Relaxed structures: P21/m Pt6Si5(001) on R-3m B6As(01-12)

3 cells of Pt6Si5(001) on 2 of B6As(01-12), with [100] along [2-1-10]; the film is strained by +0.6% and −0.7% in the plane and +0.2% along its normal. The learned potential PET-MAD placed the film on the substrate, for up to three pairs of terminations. DFT then relaxed up to 6 Å on each side of the interface, with the rest of the substrate held and the rest of the film rigid, and the same atoms of each slab alone.

The interface (20 As, 120 B, 36 Pt and 30 Si atoms), relaxed in r2SCAN+rVV10:
206
Lattice="0 6.13 0 -10.6216 0 0 0 0 48" pbc="T T F"
B -6.945 3.069 7.207
B -1.634 3.069 7.207
B -5.553 2.263 7.312
B -0.242 2.263 7.312
B -5.552 3.874 7.314
B -0.242 3.874 7.314
As -8.076 6.129 7.371
As -2.765 6.129 7.371
B -7.005 1.594 8.065
B -1.694 1.594 8.065
B -7.004 4.538 8.068
B -1.693 4.538 8.068
B -9.706 3.068 8.388
B -4.395 3.068 8.388
B -7.994 3.066 8.57
B -2.683 3.066 8.57
B -5.413 1.631 8.88
B -0.102 1.631 8.88
B -5.414 4.504 8.883
B -0.103 4.504 8.883
As -9.653 0.002 9.221
As -4.343 0.002 9.221
B -6.888 2.108 9.791
B -1.577 2.108 9.791
B -6.89 4.021 9.794
B -1.58 4.021 9.794
B -5.394 3.066 9.879
B -0.084 3.066 9.879
B -8.758 0 10.998
B -3.447 0 10.998
B -7.274 0.954 11.066
B -1.963 0.954 11.066
B -7.275 5.176 11.066
B -1.964 5.176 11.066
As -9.727 3.064 11.619
As -4.416 3.064 11.619
B -8.738 1.383 12.03
B -3.427 1.383 12.03
B -8.738 4.747 12.03
B -3.427 4.747 12.03
B -6.177 0 12.283
B -0.866 0 12.283
B -9.739 0 12.526
B -4.428 0 12.526
B -7.178 1.383 12.778
B -1.868 1.383 12.778
B -7.178 4.747 12.778
B -1.868 4.747 12.778
As -6.193 3.065 13.2
As -0.882 3.065 13.2
B -7.142 0 13.816
B -1.831 0 13.816
B -8.643 0.949 13.752
B -3.332 0.949 13.752
B -8.643 5.18 13.752
B -3.332 5.18 13.752
B -9.046 2.115 15.015
B -3.735 2.115 15.015
B -10.547 3.065 14.951
B -5.237 3.065 14.951
B -9.046 4.014 15.015
B -3.735 4.014 15.015
As -6.185 0 15.567
As -0.875 0 15.567
B -10.511 1.682 15.989
B -5.2 1.682 15.989
B -10.511 4.448 15.989
B -5.2 4.448 15.989
B -7.95 3.065 16.241
B -2.639 3.065 16.241
B -6.201 3.065 16.484
B -0.89 3.065 16.484
B -8.951 1.682 16.737
B -3.641 1.682 16.737
B -8.951 4.448 16.737
B -3.641 4.448 16.737
As -7.966 0 17.158
As -2.655 0 17.158
B -10.416 2.115 17.71
B -5.105 2.115 17.71
B -10.416 4.014 17.71
B -5.105 4.014 17.71
B -8.914 3.065 17.774
B -3.604 3.065 17.774
B -7.01 0 18.909
B -1.699 0 18.909
B -5.508 0.949 18.973
B -0.198 0.949 18.973
B -5.508 5.18 18.973
B -0.198 5.18 18.973
As -7.958 3.065 19.525
As -2.648 3.065 19.525
B -6.973 1.383 19.947
B -1.662 1.383 19.947
B -6.973 4.747 19.947
B -1.662 4.747 19.947
B -9.723 0 20.2
B -4.412 0 20.2
B -7.974 0 20.442
B -2.663 0 20.442
B -5.414 1.383 20.695
B -0.103 1.383 20.695
B -5.414 4.747 20.695
B -0.103 4.747 20.695
As -9.744 3.065 21.099
As -4.422 3.063 21.105
B -6.882 0.946 21.649
B -5.384 0.005 21.735
B -1.56 0.952 21.683
B -6.884 5.184 21.66
B -1.562 5.18 21.669
B -0.07 6.126 21.742
B -8.791 3.06 22.838
B -3.451 3.066 22.84
B -7.28 2.1 22.895
B -7.297 4.019 22.911
B -1.963 4.035 22.949
B -1.962 2.114 22.977
As -4.455 0.016 23.499
As -9.767 6.118 23.521
B -8.734 1.651 23.838
B -3.446 4.481 23.84
B -3.444 1.685 23.907
B -8.752 4.443 23.901
B -6.187 3.051 24.09
B -0.893 3.095 24.226
B -4.458 3.085 24.301
B -9.751 3.052 24.362
B -7.148 1.644 24.6
B -7.18 4.416 24.627
B -1.906 1.723 24.736
B -1.917 4.505 24.669
As -0.908 0.04 25.214
As -6.221 6.064 25.226
B -8.614 2.159 25.47
B -3.465 4.019 25.524
B -3.411 2.272 25.576
B -8.612 3.871 25.562
B -7.067 3.006 25.653
B -1.898 3.158 25.764
Si -8.958 1.107 27.048
Pt -4.584 5.155 26.974
Si -3.893 1.356 27.3
Si -6.049 3.289 27.388
Si -8.867 4.612 27.396
Pt -0.249 6.003 27.562
Si -1.412 3.395 27.714
Pt -7.045 6.108 27.774
Si -2.542 5.577 27.971
Pt -1.955 1.519 29.171
Pt -5.328 1.618 29.175
Pt -10.271 3.86 29.187
Pt -8.933 1.427 29.35
Pt -3.501 3.904 29.338
Pt -7.292 3.807 29.352
Si -7.145 0.042 30.193
Si -0.093 0.048 30.151
Si -3.679 0.07 30.229
Si -5.437 3.213 30.944
Si -1.862 3.154 30.974
Si -8.932 3.116 31.081
Pt -5.436 0.827 31.905
Pt -1.879 0.802 31.924
Pt -8.969 0.779 32.004
Pt -7.17 4.532 32.036
Pt -3.686 4.521 32.027
Pt -0.142 4.512 31.955
Si -7.185 2.196 32.964
Si -3.645 2.196 32.964
Si -0.104 2.196 32.964
Si -8.956 5.277 33.827
Si -5.415 5.277 33.827
Si -1.874 5.277 33.827
Pt -8.956 1.532 34.655
Pt -5.415 1.532 34.655
Pt -1.875 1.532 34.655
Pt -7.185 3.842 34.732
Pt -3.645 3.842 34.732
Pt -0.104 3.842 34.732
Si -7.185 1.283 36.284
Si -3.645 1.283 36.284
Si -0.104 1.283 36.284
Pt -8.957 5.55 36.329
Pt -5.416 5.55 36.329
Pt -1.876 5.55 36.329
Si -7.184 4.022 37.134
Si -3.644 4.022 37.134
Si -0.103 4.022 37.134
Pt -7.181 2.084 38.488
Pt -3.64 2.084 38.488
Pt -0.1 2.084 38.488
Si -8.949 0.541 38.788
Si -5.409 0.541 38.788
Si -1.868 0.541 38.788
Pt -8.955 4.337 38.839
Pt -5.414 4.337 38.839
Pt -1.874 4.337 38.839
Pt -7.179 6.042 40.353
Pt -3.638 6.042 40.353
Pt -0.098 6.042 40.353
Pt -8.947 2.207 40.784
Pt -5.406 2.207 40.784
Pt -1.866 2.207 40.784
Si -7.176 3.732 40.803
Si -3.635 3.732 40.803
Si -0.095 3.732 40.803

The strained slab of P21/m Pt6Si5(001) alone (36 Pt and 30 Si atoms), relaxed in r2SCAN+rVV10:
66
Lattice="0 6.13 0 -10.6216 0 0 0 0 28" pbc="T T F"
Si -8.973 1.724 7.078
Si -2.475 2.443 7.38
Si -4.857 2.45 7.382
Si -5.532 4.727 7.496
Si -1.794 4.719 7.502
Pt -3.661 0.047 7.816
Si -8.974 4.04 7.802
Pt -10.449 6.033 7.763
Pt -7.499 6.034 7.764
Pt -3.664 3.756 9.344
Pt -5.532 1.474 9.419
Pt -1.795 1.474 9.42
Pt -7.141 3.872 9.433
Pt -0.189 3.872 9.431
Pt -8.976 1.576 9.499
Si -3.663 0.071 10.243
Si -7.253 0.039 10.269
Si -0.075 0.038 10.269
Si -8.973 3.242 11.13
Si -5.421 3.153 11.096
Si -1.905 3.153 11.097
Pt -8.973 0.814 12.148
Pt -5.432 0.815 12.108
Pt -1.893 0.815 12.108
Pt -3.663 4.529 12.082
Pt -7.175 4.545 12.159
Pt -0.15 4.545 12.158
Si -7.204 2.22 13.103
Si -3.663 2.22 13.103
Si -0.122 2.22 13.103
Si -8.974 5.301 13.965
Si -5.433 5.301 13.965
Si -1.893 5.301 13.965
Pt -8.974 1.556 14.793
Pt -5.433 1.556 14.793
Pt -1.893 1.556 14.793
Pt -7.203 3.866 14.871
Pt -3.663 3.866 14.871
Pt -0.122 3.866 14.871
Si -7.204 1.306 16.422
Si -3.663 1.306 16.422
Si -0.123 1.306 16.422
Pt -8.975 5.574 16.468
Pt -5.435 5.574 16.468
Pt -1.894 5.574 16.468
Si -7.203 4.046 17.272
Si -3.662 4.046 17.272
Si -0.121 4.046 17.272
Pt -7.199 2.108 18.626
Pt -3.659 2.108 18.626
Pt -0.118 2.108 18.626
Si -8.968 0.565 18.926
Si -5.427 0.565 18.926
Si -1.887 0.565 18.926
Pt -8.973 4.361 18.977
Pt -5.433 4.361 18.977
Pt -1.892 4.361 18.977
Pt -7.197 6.065 20.492
Pt -3.657 6.065 20.492
Pt -0.116 6.065 20.492
Pt -8.965 2.23 20.922
Pt -5.425 2.23 20.922
Pt -1.884 2.23 20.922
Si -7.194 3.756 20.941
Si -3.653 3.756 20.941
Si -0.113 3.756 20.941

The interface (20 As, 120 B, 36 Pt and 30 Si atoms), relaxed in r2SCAN+rVV10:
206
Lattice="0 6.13 0 -10.6216 0 0 0 0 48" pbc="T T F"
B -6.945 3.069 7.13
B -1.634 3.069 7.13
B -5.553 2.263 7.234
B -0.242 2.263 7.234
B -5.552 3.874 7.237
B -0.242 3.874 7.237
As -8.076 6.129 7.294
As -2.765 6.129 7.294
B -7.005 1.594 7.987
B -1.694 1.594 7.987
B -7.004 4.538 7.991
B -1.693 4.538 7.991
B -9.706 3.068 8.311
B -4.395 3.068 8.311
B -7.994 3.066 8.493
B -2.683 3.066 8.493
B -5.413 1.631 8.803
B -0.102 1.631 8.803
B -5.414 4.504 8.806
B -0.103 4.504 8.806
As -9.653 0.002 9.144
As -4.343 0.002 9.144
B -6.888 2.108 9.713
B -1.577 2.108 9.713
B -6.89 4.021 9.716
B -1.58 4.021 9.716
B -5.394 3.066 9.801
B -0.084 3.066 9.801
B -8.758 0 10.921
B -3.447 0 10.921
B -7.274 0.954 10.988
B -1.963 0.954 10.988
B -7.275 5.176 10.989
B -1.964 5.176 10.989
As -9.727 3.064 11.542
As -4.416 3.064 11.542
B -8.738 1.383 11.953
B -3.427 1.383 11.953
B -8.738 4.747 11.953
B -3.427 4.747 11.953
B -6.177 0 12.206
B -0.866 0 12.206
B -9.739 0 12.448
B -4.428 0 12.448
B -7.178 1.383 12.701
B -1.868 1.383 12.701
B -7.178 4.747 12.701
B -1.868 4.747 12.701
As -6.193 3.065 13.123
As -0.882 3.065 13.123
B -7.142 0 13.739
B -1.831 0 13.739
B -8.643 0.949 13.675
B -3.332 0.949 13.675
B -8.643 5.18 13.675
B -3.332 5.18 13.675
B -9.046 2.115 14.938
B -3.735 2.115 14.938
B -10.547 3.065 14.873
B -5.237 3.065 14.873
B -9.046 4.014 14.938
B -3.735 4.014 14.938
As -6.185 0 15.49
As -0.875 0 15.49
B -10.511 1.682 15.911
B -5.2 1.682 15.911
B -10.511 4.448 15.911
B -5.2 4.448 15.911
B -7.95 3.065 16.164
B -2.639 3.065 16.164
B -6.201 3.065 16.407
B -0.89 3.065 16.407
B -8.951 1.682 16.659
B -3.641 1.682 16.659
B -8.951 4.448 16.659
B -3.641 4.448 16.659
As -7.966 0 17.081
As -2.655 0 17.081
B -10.416 2.115 17.633
B -5.105 2.115 17.633
B -10.416 4.014 17.633
B -5.105 4.014 17.633
B -8.914 3.065 17.697
B -3.604 3.065 17.697
B -7.01 0 18.832
B -1.699 0 18.832
B -5.508 0.949 18.896
B -0.198 0.949 18.896
B -5.508 5.18 18.896
B -0.198 5.18 18.896
As -7.958 3.065 19.448
As -2.648 3.065 19.448
B -6.973 1.383 19.869
B -1.662 1.383 19.869
B -6.973 4.747 19.869
B -1.662 4.747 19.869
B -9.723 0 20.122
B -4.412 0 20.122
B -7.974 0 20.365
B -2.663 0 20.365
B -5.414 1.383 20.617
B -0.103 1.383 20.617
B -5.414 4.747 20.617
B -0.103 4.747 20.617
As -9.733 3.065 21.049
As -4.429 3.069 21.022
B -1.561 0.949 21.582
B -6.881 0.951 21.585
B -6.891 5.188 21.586
B -1.559 5.182 21.596
B -5.388 6.123 21.646
B -0.062 0 21.67
B -1.974 2.107 22.831
B -8.772 3.067 22.809
B -3.46 3.072 22.754
B -7.28 2.107 22.858
B -7.287 4.049 22.874
B -1.96 4.018 22.867
As -4.445 6.107 23.379
As -9.754 6.128 23.467
B -3.462 1.646 23.724
B -3.44 4.456 23.808
B -8.721 1.658 23.859
B -8.745 4.46 23.873
B -6.171 3.086 24.043
B -0.876 3.028 24.117
B -4.455 3.042 24.233
B -9.737 3.036 24.326
B -1.928 1.616 24.508
B -7.11 1.672 24.561
B -1.892 4.423 24.595
B -7.13 4.495 24.599
As -6.058 0.054 25.147
As -0.937 6.126 25.077
B -3.441 2.092 25.419
B -8.517 2.156 25.546
B -1.91 2.98 25.545
B -8.592 3.886 25.524
B -3.385 3.853 25.47
B -7.017 3.082 25.587
Pt -4.357 0.846 27.076
Pt -0.736 0.66 27.399
Pt -8.126 0.943 27.373
Si -4.491 4.623 27.393
Si -7.956 4.74 27.505
Pt -9.683 3.146 27.568
Pt -6.253 3.106 27.583
Pt -2.663 3.074 27.584
Si -0.869 4.545 27.839
Si -2.667 1.084 28.889
Si -6.175 1.156 28.924
Si -9.745 1.216 29.062
Pt -4.447 5.776 29.692
Si -9.705 3.951 29.835
Pt -7.915 5.761 29.819
Si -6.169 3.737 29.896
Si -2.667 3.771 29.879
Pt -0.908 5.782 29.91
Pt -9.717 1.305 31.425
Pt -6.164 1.311 31.407
Pt -2.686 1.326 31.38
Pt -7.979 3.617 31.49
Pt -0.858 3.592 31.478
Pt -4.408 3.676 31.498
Si -7.953 5.998 32.312
Si -4.413 5.998 32.312
Si -0.872 5.998 32.312
Si -9.724 2.949 33.174
Si -6.183 2.949 33.174
Si -2.643 2.949 33.174
Pt -9.724 0.625 34.14
Pt -6.183 0.625 34.14
Pt -2.643 0.625 34.14
Pt -7.954 4.338 34.189
Pt -4.413 4.338 34.189
Pt -0.873 4.338 34.189
Si -7.954 2.015 35.155
Si -4.413 2.015 35.155
Si -0.872 2.015 35.155
Si -9.724 5.095 36.017
Si -6.183 5.095 36.017
Si -2.643 5.095 36.017
Pt -9.726 1.39 36.86
Pt -6.185 1.39 36.86
Pt -2.645 1.39 36.86
Pt -7.954 3.652 36.936
Pt -4.413 3.652 36.936
Pt -0.873 3.652 36.936
Pt -9.726 5.348 38.449
Pt -6.185 5.348 38.449
Pt -2.645 5.348 38.449
Si -7.953 0.978 38.524
Si -4.413 0.978 38.524
Si -0.872 0.978 38.524
Si -7.951 3.748 39.37
Si -4.41 3.748 39.37
Si -0.87 3.748 39.37
Pt -7.95 1.737 40.745
Pt -4.41 1.737 40.745
Pt -0.869 1.737 40.745
Si -9.719 0.199 40.787
Si -6.179 0.199 40.787
Si -2.638 0.199 40.787
Pt -9.721 3.982 40.904
Pt -6.18 3.982 40.904
Pt -2.64 3.982 40.904

The strained slab of P21/m Pt6Si5(001) alone (36 Pt and 30 Si atoms), relaxed in r2SCAN+rVV10:
66
Lattice="0 6.13 0 -10.6216 0 0 0 0 26.88" pbc="T T F"
Pt -7.868 0.931 6.754
Pt -4.328 0.931 6.753
Pt -0.787 0.931 6.754
Si -7.868 4.705 6.802
Si -4.328 4.705 6.802
Si -0.787 4.705 6.802
Pt -9.638 3.175 6.864
Pt -6.098 3.175 6.864
Pt -2.558 3.175 6.865
Si -9.639 1.162 8.246
Si -6.098 1.162 8.246
Si -2.558 1.161 8.246
Si -9.639 3.935 9.088
Si -6.098 3.935 9.088
Si -2.557 3.936 9.088
Pt -7.868 5.679 9.169
Pt -4.328 5.68 9.169
Pt -0.786 5.679 9.169
Pt -9.639 1.232 10.663
Pt -6.098 1.231 10.663
Pt -2.557 1.231 10.663
Pt -7.868 3.5 10.756
Pt -4.328 3.5 10.756
Pt -0.787 3.5 10.756
Si -7.868 5.912 11.591
Si -4.328 5.912 11.591
Si -0.787 5.912 11.591
Si -9.639 2.862 12.454
Si -6.098 2.862 12.454
Si -2.558 2.862 12.454
Pt -9.639 0.539 13.42
Pt -6.098 0.539 13.42
Pt -2.558 0.539 13.42
Pt -7.868 4.252 13.468
Pt -4.328 4.252 13.468
Pt -0.787 4.252 13.468
Si -7.868 1.928 14.434
Si -4.328 1.928 14.434
Si -0.787 1.928 14.434
Si -9.638 5.009 15.297
Si -6.098 5.009 15.297
Si -2.557 5.009 15.297
Pt -9.64 1.304 16.14
Pt -6.1 1.304 16.14
Pt -2.559 1.304 16.14
Pt -7.869 3.565 16.216
Pt -4.328 3.565 16.216
Pt -0.788 3.565 16.216
Pt -9.64 5.261 17.729
Pt -6.1 5.261 17.729
Pt -2.559 5.261 17.729
Si -7.868 0.892 17.804
Si -4.327 0.892 17.804
Si -0.787 0.892 17.804
Si -7.866 3.661 18.65
Si -4.325 3.661 18.65
Si -0.784 3.661 18.65
Pt -7.865 1.65 20.024
Pt -4.324 1.65 20.024
Pt -0.784 1.65 20.024
Si -9.634 0.112 20.067
Si -6.093 0.112 20.067
Si -2.553 0.112 20.067
Pt -9.636 3.896 20.184
Pt -6.095 3.896 20.184
Pt -2.554 3.896 20.184

The interface (20 As, 120 B, 36 Pt and 30 Si atoms), relaxed in r2SCAN+rVV10:
206
Lattice="0 6.13 0 -10.6216 0 0 0 0 48" pbc="T T F"
B -6.945 3.069 6.983
B -1.634 3.069 6.983
B -5.553 2.263 7.087
B -0.242 2.263 7.087
B -5.552 3.874 7.09
B -0.242 3.874 7.09
As -8.076 6.129 7.147
As -2.765 6.129 7.147
B -7.005 1.594 7.84
B -1.694 1.594 7.84
B -7.004 4.538 7.844
B -1.693 4.538 7.844
B -9.706 3.068 8.164
B -4.395 3.068 8.164
B -7.994 3.066 8.346
B -2.683 3.066 8.346
B -5.413 1.631 8.656
B -0.102 1.631 8.656
B -5.414 4.504 8.659
B -0.103 4.504 8.659
As -9.653 0.002 8.996
As -4.343 0.002 8.996
B -6.888 2.108 9.566
B -1.577 2.108 9.566
B -6.89 4.021 9.569
B -1.58 4.021 9.569
B -5.394 3.066 9.654
B -0.084 3.066 9.654
B -8.758 0 10.774
B -3.447 0 10.774
B -7.274 0.954 10.841
B -1.963 0.954 10.841
B -7.275 5.176 10.842
B -1.964 5.176 10.842
As -9.727 3.064 11.395
As -4.416 3.064 11.395
B -8.738 1.383 11.806
B -3.427 1.383 11.806
B -8.738 4.747 11.806
B -3.427 4.747 11.806
B -6.177 0 12.059
B -0.866 0 12.059
B -9.739 0 12.301
B -4.428 0 12.301
B -7.178 1.383 12.554
B -1.868 1.383 12.554
B -7.178 4.747 12.554
B -1.868 4.747 12.554
As -6.193 3.065 12.976
As -0.882 3.065 12.976
B -8.643 0.949 13.527
B -3.332 0.949 13.527
B -8.643 5.18 13.527
B -3.332 5.18 13.527
B -7.142 0 13.592
B -1.831 0 13.592
B -10.547 3.065 14.726
B -5.237 3.065 14.726
B -9.046 2.115 14.791
B -3.735 2.115 14.791
B -9.046 4.014 14.791
B -3.735 4.014 14.791
As -6.185 0 15.342
As -0.875 0 15.342
B -10.511 1.682 15.764
B -5.2 1.682 15.764
B -10.511 4.448 15.764
B -5.2 4.448 15.764
B -7.95 3.065 16.017
B -2.639 3.065 16.017
B -6.201 3.065 16.259
B -0.89 3.065 16.259
B -8.951 1.682 16.512
B -3.641 1.682 16.512
B -8.951 4.448 16.512
B -3.641 4.448 16.512
As -7.966 0 16.934
As -2.655 0 16.934
B -10.416 2.115 17.486
B -5.105 2.115 17.486
B -8.914 3.065 17.55
B -3.604 3.065 17.55
B -10.416 4.014 17.486
B -5.105 4.014 17.486
B -7.01 0 18.685
B -1.699 0 18.685
B -5.508 0.949 18.749
B -0.198 0.949 18.749
B -5.508 5.18 18.749
B -0.198 5.18 18.749
As -7.958 3.065 19.301
As -2.648 3.065 19.301
B -6.973 1.383 19.722
B -1.662 1.383 19.722
B -6.973 4.747 19.722
B -1.662 4.747 19.722
B -9.723 0 19.975
B -4.412 0 19.975
B -7.974 0 20.218
B -2.663 0 20.218
B -5.414 1.383 20.47
B -0.103 1.383 20.47
B -5.414 4.747 20.47
B -0.103 4.747 20.47
As -9.732 3.062 20.889
As -4.431 3.071 20.881
B -1.574 0.945 21.437
B -6.867 0.954 21.448
B -6.881 5.186 21.445
B -1.563 5.177 21.446
B -0.068 0.004 21.512
B -5.378 6.124 21.504
B -8.765 3.051 22.631
B -3.482 3.082 22.628
B -7.257 2.122 22.724
B -1.994 2.107 22.694
B -7.283 4.035 22.728
B -1.967 4.004 22.71
As -4.432 6.123 23.248
As -9.726 0.002 23.266
B -3.477 1.678 23.623
B -8.709 1.662 23.683
B -8.762 4.444 23.661
B -3.425 4.468 23.685
B -0.867 3.002 23.947
B -6.187 3.12 23.975
B -9.749 3.019 24.136
B -4.454 3.086 24.145
B -1.926 1.628 24.382
B -1.844 4.395 24.423
B -7.149 1.72 24.454
B -7.2 4.495 24.453
As -0.921 6.112 24.834
As -6.136 0.055 24.952
B -3.427 2.139 25.321
B -8.716 3.936 25.325
B -3.268 3.897 25.347
B -8.598 2.175 25.371
B -1.845 2.972 25.448
B -7.139 3.123 25.545
Pt -4.491 0.941 26.854
Si -9.454 5.081 26.886
Pt -8.298 0.958 27.147
Pt -0.716 0.326 27.166
Si -2.879 5.431 27.224
Si -6.398 5.472 27.401
Pt -2.71 3.115 27.458
Pt -10.275 2.971 27.596
Pt -6.364 3.123 27.552
Pt -4.583 4.791 29.049
Pt -8.276 4.75 29.114
Si -8.216 2.435 29.227
Si -4.637 2.476 29.299
Pt -1.172 4.793 29.256
Pt -6.396 0.909 29.414
Pt -2.879 0.942 29.402
Si -1.129 2.461 29.413
Pt -9.981 0.904 29.537
Si -6.416 5.139 30.816
Si -9.975 5.106 30.856
Si -2.902 5.17 30.855
Pt -8.161 3.607 31.649
Pt -4.657 3.618 31.638
Si -9.934 1.745 31.709
Si -6.412 1.706 31.668
Si -2.884 1.743 31.662
Pt -1.099 3.579 31.69
Pt -9.948 5.273 33.239
Pt -6.408 5.273 33.239
Pt -2.867 5.273 33.239
Pt -8.178 1.454 33.317
Pt -4.638 1.454 33.317
Pt -1.097 1.454 33.317
Si -8.178 3.839 34.145
Si -4.638 3.839 34.145
Si -1.097 3.839 34.145
Si -9.949 0.789 35.007
Si -6.408 0.789 35.007
Si -2.868 0.789 35.007
Pt -8.179 2.179 36.022
Pt -4.638 2.179 36.022
Pt -1.098 2.179 36.022
Pt -9.949 4.596 35.973
Pt -6.408 4.596 35.973
Pt -2.868 4.596 35.973
Si -8.178 5.957 37.01
Si -4.637 5.957 37.01
Si -1.097 5.957 37.01
Si -9.95 2.956 37.914
Si -6.409 2.956 37.914
Si -2.869 2.956 37.914
Pt -8.18 1.502 38.676
Pt -4.64 1.502 38.676
Pt -1.099 1.502 38.676
Pt -9.955 5.254 38.755
Pt -6.415 5.254 38.755
Pt -2.874 5.254 38.755
Pt -9.947 3.074 40.463
Pt -6.406 3.074 40.463
Pt -2.866 3.074 40.463
Si -8.177 5.038 40.469
Si -4.637 5.038 40.469
Si -1.096 5.038 40.469
Si -8.177 1.434 41.051
Si -4.636 1.434 41.051
Si -1.096 1.434 41.051

The strained slab of P21/m Pt6Si5(001) alone (36 Pt and 30 Si atoms), relaxed in r2SCAN+rVV10:
66
Lattice="0 6.13 0 -10.6216 0 0 0 0 28" pbc="T T F"
Si -9.904 5.193 7.009
Si -6.363 5.193 7.009
Si -2.823 5.193 7.009
Pt -8.133 0.57 7.14
Pt -4.593 0.57 7.14
Pt -1.052 0.57 7.14
Pt -9.904 2.906 7.536
Pt -6.364 2.906 7.536
Pt -2.823 2.906 7.536
Pt -8.134 4.621 9.039
Pt -4.594 4.62 9.038
Pt -1.053 4.62 9.038
Si -8.134 2.283 9.127
Si -4.593 2.283 9.126
Si -1.053 2.283 9.126
Pt -9.904 0.74 9.392
Pt -6.364 0.74 9.392
Pt -2.823 0.74 9.392
Si -9.904 4.944 10.746
Si -6.363 4.944 10.746
Si -2.823 4.944 10.746
Pt -8.133 3.411 11.544
Pt -4.593 3.411 11.544
Pt -1.052 3.411 11.544
Si -9.904 1.535 11.592
Si -6.363 1.535 11.592
Si -2.823 1.535 11.592
Pt -9.904 5.087 13.139
Pt -6.363 5.087 13.139
Pt -2.822 5.087 13.139
Pt -8.133 1.268 13.217
Pt -4.593 1.268 13.217
Pt -1.052 1.268 13.217
Si -8.133 3.652 14.045
Si -4.593 3.652 14.045
Si -1.052 3.652 14.045
Si -9.904 0.603 14.907
Si -6.363 0.603 14.907
Si -2.823 0.603 14.907
Pt -8.134 1.993 15.922
Pt -4.593 1.993 15.922
Pt -1.053 1.993 15.922
Pt -9.904 4.41 15.873
Pt -6.363 4.41 15.873
Pt -2.823 4.41 15.873
Si -8.133 5.771 16.91
Si -4.592 5.771 16.91
Si -1.052 5.771 16.91
Si -9.905 2.77 17.814
Si -6.364 2.77 17.814
Si -2.824 2.77 17.814
Pt -8.136 1.316 18.576
Pt -4.595 1.316 18.576
Pt -1.054 1.316 18.576
Pt -9.91 5.068 18.655
Pt -6.37 5.068 18.655
Pt -2.829 5.068 18.655
Pt -9.902 2.888 20.363
Pt -6.361 2.888 20.363
Pt -2.821 2.888 20.363
Si -8.132 4.852 20.37
Si -4.592 4.852 20.37
Si -1.051 4.852 20.37
Si -8.132 1.248 20.951
Si -4.592 1.248 20.951
Si -1.051 1.248 20.951
